Relaxed crystal structures

NbSi2 (Cmcm), relaxed in r2SCAN:
{"group": "Cmcm", "cell": {"a": 3.539, "b": 14.254, "c": 3.569}, "sites": [["Nb", "4c", 0, 0.1103, 0.25], ["Si", "4c", 0, 0.7506, 0.25], ["Si", "4c", 0, 0.4434, 0.25]]}

MoGaSi (Cmcm), relaxed in r2SCAN:
{"group": "Cmcm", "cell": {"a": 3.347, "b": 13.426, "c": 3.837}, "sites": [["Mo", "4c", 0, 0.095, 0.25], ["Ga", "4c", 0, 0.7562, 0.25], ["Si", "4c", 0, 0.442, 0.25]]}
